Sc5Bi4Se (I4/m)

Sc5Bi4Se was modelled from Sc5As4Se (I4/m; itself a constructed crystal) by replacing As by Bi.

Method
Structure relaxed by r2SCAN in the program VASP. Relaxed separately: PBEsol (VASP) and the machine-learned potential PET-OMAD-S.

Computing times, on virtual CPUs of a shared Intel Xeon server
Method | k-points | One run
r2SCAN (VASP) | 6×6×6 | not given
r2SCAN (GPAW) | 6×6×6 | 1.9 h on 8 CPUs
PBEsol (VASP) | 6×6×6 | not given
PET-OMAD-S | n/a | under 1 s on 1 CPU
One run is the wall time to compute the 10-atom cell from scratch, at fixed geometry with those k-points, plus any analysis of its bands, orbitals and charges, which differs between methods.

The density of states is a broadened average over interpolated bands, and can be 20% or more from the value at the Fermi level itself.

Structure
The crystal is tetragonal (I4/m). Its primitive cell in fractional coordinates:
a, b, c = 7.236, 7.236, 7.236 Å; α, β, γ = 99.69°, 99.69°, 131.55°
Sc 0 0 0
Sc 0.2131 0.4005 0.6135
Sc 0.7869 0.5995 0.3865
Sc 0.5995 0.2131 0.8126
Sc 0.4005 0.7869 0.1874
Bi 0.0949 0.6978 0.7927
Bi 0.9051 0.3022 0.2073
Bi 0.3022 0.0949 0.3971
Bi 0.6978 0.9051 0.6029
Se 0.5 0.5 0

Stability
At 0 K, PET-OMAD-S finds no imaginary vibration in a supercell of 80 atoms.

Properties
Method | Formation energy (eV/atom) | Volume per atom (Å³) | Bulk modulus (GPa) | Density of states at E_F (states/eV per atom)
r2SCAN | −1.028 | 25.85 | n/a | 0.31
PBEsol | −0.901 | 24.90 | n/a | 0.34
PET-OMAD-S | −0.919 | 24.85 | 66 | n/a

It has no band gap in r2SCAN, and the states at the Fermi level are mainly Sc d.